Relaxed structures: Ti3SiC2 on InAlP2(110)

The contact is strained to fit the semiconductor's face, in one or more orientations, and the learned potential PET-MAD chose the terminations. DFT then relaxed each cell, with the semiconductor's middle held.

A periodic cell with two interfaces (Al24C66In25P51Si22Ti100), relaxed in r2SCAN:
288
Lattice="8.0236 0 0 0 11.384 0 0.0613 1.1852 49.0834" pbc="T T T"
In 2.006 2.846 0
In 6.018 2.846 0
P 0 4.398 0
P 4.012 4.398 0
In 2.006 8.538 0
In 6.018 8.538 0
P 0 10.09 0
P 4.012 10.09 0
P 2.006 1.294 2.006
P 6.018 1.294 2.006
Al 4.012 5.692 2.006
Al 8.024 5.692 2.006
P 2.006 6.986 2.006
P 6.018 6.986 2.006
Al 4.012 11.384 2.006
Al 8.024 11.384 2.006
In 2.006 2.846 4.012
In 6.018 2.846 4.012
P 4.012 4.398 4.012
P 8.024 4.398 4.012
In 2.006 8.538 4.012
In 6.018 8.538 4.012
P 4.012 10.09 4.012
P 8.024 10.09 4.012
P 2.006 1.294 6.018
P 6.018 1.294 6.018
Al 4.012 5.692 6.018
Al 8.024 5.692 6.018
P 2.006 6.986 6.018
P 6.018 6.986 6.018
Al 4.012 11.384 6.018
Al 8.024 11.384 6.018
P 0.069 9.779 7.739
In 6.05 3.046 7.825
P 3.993 9.825 7.791
In 1.968 2.998 7.911
P 4.008 4.483 8.189
P 8.02 4.578 8.224
In 6.037 8.402 8.222
In 2.034 8.244 8.347
P 6.13 1.083 9.345
P 2.05 1.018 9.418
Al 0.069 11.155 9.565
Al 4.087 11.26 9.588
Al 4.097 4.537 10.617
Al 7.885 4.883 10.692
In 6.011 8.469 11.152
In 1.957 7.887 11.3
Ti 6.131 0.782 11.603
In 1.905 1.639 11.725
P 2.079 5.045 11.741
P 5.702 5.846 11.784
P 7.634 2.917 11.927
P 7.913 10.382 11.879
P 4.137 10.576 11.899
P 4.557 2.606 11.989
Ti 3.578 1.235 13.847
Ti 4.227 4.366 13.783
Ti 7.132 5.346 13.803
Ti 2.029 6.471 13.826
Ti 5.006 7.444 13.788
Ti 7.922 8.556 13.803
Ti 2.815 9.543 13.804
Ti 5.753 10.544 13.834
Ti 6.365 2.302 13.918
Ti 1.281 3.358 13.856
Ti 0.558 11.642 13.907
C 3.759 6.113 14.842
C 6.687 7.128 14.836
C 3.03 2.988 14.901
C 5.936 4.052 14.903
C 0.842 5.07 14.888
C 1.578 8.189 14.891
C 4.498 9.179 14.876
C 7.439 10.214 14.948
C 2.313 11.252 14.895
C 5.225 0.884 14.972
C 0.107 1.957 14.961
Ti 6.917 0.572 16.237
Ti 1.832 1.614 16.205
Ti 4.71 2.64 16.229
Ti 7.645 3.683 16.219
Ti 2.546 4.715 16.183
Ti 5.461 5.746 16.178
Ti 0.356 6.782 16.176
Ti 3.283 7.815 16.173
Ti 6.2 8.835 16.185
Ti 1.104 9.88 16.202
Ti 4.02 10.909 16.202
C 2.062 6.433 17.45
C 3.517 1.253 17.486
C 6.431 2.292 17.495
C 1.327 3.332 17.474
C 4.245 4.366 17.462
C 7.163 5.404 17.462
C 4.979 7.463 17.453
C 7.9 8.496 17.465
C 2.797 9.531 17.467
C 5.71 10.561 17.478
C 0.608 11.604 17.489
Ti 3.772 6.09 18.548
Ti 5.227 0.902 18.591
Ti 0.126 1.945 18.578
Ti 3.036 2.983 18.574
Ti 5.955 4.025 18.567
Ti 0.854 5.056 18.555
Ti 6.689 7.117 18.551
Ti 1.586 8.147 18.557
Ti 4.506 9.176 18.558
Ti 7.42 10.208 18.571
Ti 2.317 11.251 18.568
Si 6.986 0.548 20.588
Si 1.863 1.591 20.588
Si 4.766 2.661 20.585
Si 7.695 3.703 20.585
Si 2.599 4.726 20.58
Si 5.51 5.763 20.583
Si 0.411 6.78 20.581
Si 3.312 7.829 20.584
Si 6.226 8.847 20.586
Si 1.137 9.882 20.587
Si 4.046 10.887 20.59
Ti 5.229 0.902 22.593
Ti 0.126 1.941 22.598
Ti 3.04 2.977 22.599
Ti 5.959 4.015 22.601
Ti 0.855 5.049 22.604
Ti 3.771 6.083 22.604
Ti 6.691 7.116 22.605
Ti 1.583 8.149 22.606
Ti 4.502 9.18 22.609
Ti 7.42 10.215 22.605
Ti 2.312 11.249 22.605
C 3.521 1.253 23.694
C 6.437 2.288 23.691
C 1.331 3.324 23.695
C 4.25 4.36 23.698
C 7.168 5.394 23.7
C 2.062 6.429 23.702
C 4.98 7.462 23.702
C 7.897 8.496 23.702
C 2.791 9.531 23.704
C 5.709 10.568 23.699
C 0.602 11.602 23.7
Ti 1.82 1.599 24.976
Ti 4.738 2.635 24.974
Ti 7.655 3.67 24.976
Ti 2.55 4.705 24.978
Ti 5.468 5.741 24.98
Ti 0.362 6.775 24.98
Ti 3.28 7.809 24.983
Ti 6.198 8.845 24.983
Ti 1.091 9.879 24.982
Ti 4.01 10.916 24.979
Ti 6.925 11.951 24.976
C 5.225 0.914 26.256
C 0.119 1.948 26.256
C 3.037 2.983 26.255
C 5.955 4.016 26.255
C 0.849 5.052 26.256
C 3.768 6.087 26.263
C 6.684 7.122 26.26
C 1.579 8.157 26.261
C 4.497 9.194 26.262
C 7.414 10.228 26.259
C 2.308 11.263 26.259
Ti 3.516 1.262 27.351
Ti 6.431 2.296 27.354
Ti 1.326 3.329 27.35
Ti 4.245 4.364 27.354
Ti 7.163 5.399 27.354
Ti 2.055 6.432 27.355
Ti 4.975 7.469 27.359
Ti 7.891 8.506 27.356
Ti 2.787 9.542 27.355
Ti 5.705 10.579 27.356
Ti 0.598 11.612 27.354
Si 1.78 1.607 29.372
Si 4.688 2.628 29.372
Si 7.61 3.665 29.371
Si 2.505 4.687 29.372
Si 5.436 5.723 29.371
Si 0.326 6.771 29.371
Si 3.228 7.804 29.37
Si 6.15 8.847 29.374
Si 1.051 9.869 29.372
Si 3.966 10.914 29.373
Si 6.9 11.946 29.373
Ti 3.506 1.264 31.398
Ti 6.429 2.297 31.392
Ti 1.323 3.329 31.392
Ti 4.24 4.366 31.388
Ti 7.164 5.402 31.385
Ti 2.055 6.433 31.387
Ti 4.968 7.472 31.381
Ti 7.893 8.505 31.384
Ti 2.786 9.539 31.388
Ti 5.7 10.577 31.387
Ti 0.597 11.61 31.388
C 5.223 0.916 32.481
C 0.118 1.944 32.487
C 3.037 2.986 32.494
C 5.954 4.018 32.483
C 0.854 5.051 32.486
C 3.766 6.088 32.489
C 6.687 7.124 32.479
C 1.583 8.158 32.485
C 4.496 9.193 32.487
C 7.414 10.226 32.486
C 2.303 11.262 32.489
Ti 5.469 5.748 33.735
Ti 6.201 8.846 33.745
Ti 1.81 1.598 33.781
Ti 4.73 2.647 33.765
Ti 7.664 3.659 33.753
Ti 2.55 4.703 33.762
Ti 0.373 6.774 33.756
Ti 3.278 7.805 33.77
Ti 1.096 9.873 33.757
Ti 3.996 10.912 33.751
Ti 6.932 11.954 33.751
C 3.495 1.261 35.046
C 6.445 2.278 35.048
C 7.173 5.392 35.006
C 7.921 8.496 35.047
C 5.7 10.565 35.02
C 1.341 3.308 35.068
C 4.243 4.376 35.061
C 2.071 6.43 35.073
C 4.977 7.477 35.057
C 2.789 9.519 35.061
C 0.6 11.59 35.07
Ti 5.216 0.903 36.057
Ti 6.017 4.048 36.09
Ti 0.869 5.027 36.12
Ti 3.797 6.038 36.146
Ti 6.696 7.091 36.08
Ti 4.496 9.221 36.13
Ti 7.421 10.211 36.103
Ti 0.125 1.939 36.2
Ti 3.038 2.982 36.181
Ti 1.59 8.163 36.155
Ti 2.3 11.258 36.164
P 7.631 3.557 37.942
P 5.625 5.9 37.94
P 6.403 11.608 38.024
P 2.193 1.544 38.074
P 2.431 4.853 38.06
P 1.061 9.657 38.059
P 3.233 8.735 38.373
In 6.389 8.664 38.445
In 5.001 2.915 38.498
Al 3.961 11.223 38.514
Al 8.038 5.832 38.563
Al 0.45 11.775 39.017
Al 3.724 6.504 39.121
In 5.938 3.863 40.934
P 7.911 5.575 40.99
In 6.152 9.604 41.008
P 4.218 11.295 40.973
In 1.946 4.123 41.053
P 4.008 5.557 41.222
In 2.254 9.774 41.152
P 0.149 11.166 41.232
Al 0.061 1.185 43.066
Al 4.073 1.185 43.066
P 2.067 2.479 43.066
P 6.079 2.479 43.066
Al 0.061 6.877 43.066
Al 4.073 6.877 43.066
P 2.067 8.171 43.066
P 6.079 8.171 43.066
In 2.067 4.031 45.072
In 6.079 4.031 45.072
P 0.061 5.583 45.072
P 4.073 5.583 45.072
In 2.067 9.723 45.072
In 6.079 9.723 45.072
P 0.061 11.275 45.072
P 4.073 11.275 45.072
Al 0.061 1.185 47.077
Al 4.073 1.185 47.077
P 2.067 2.479 47.077
P 6.079 2.479 47.077
Al 0.061 6.877 47.077
Al 4.073 6.877 47.077
P 2.067 8.171 47.077
P 6.079 8.171 47.077
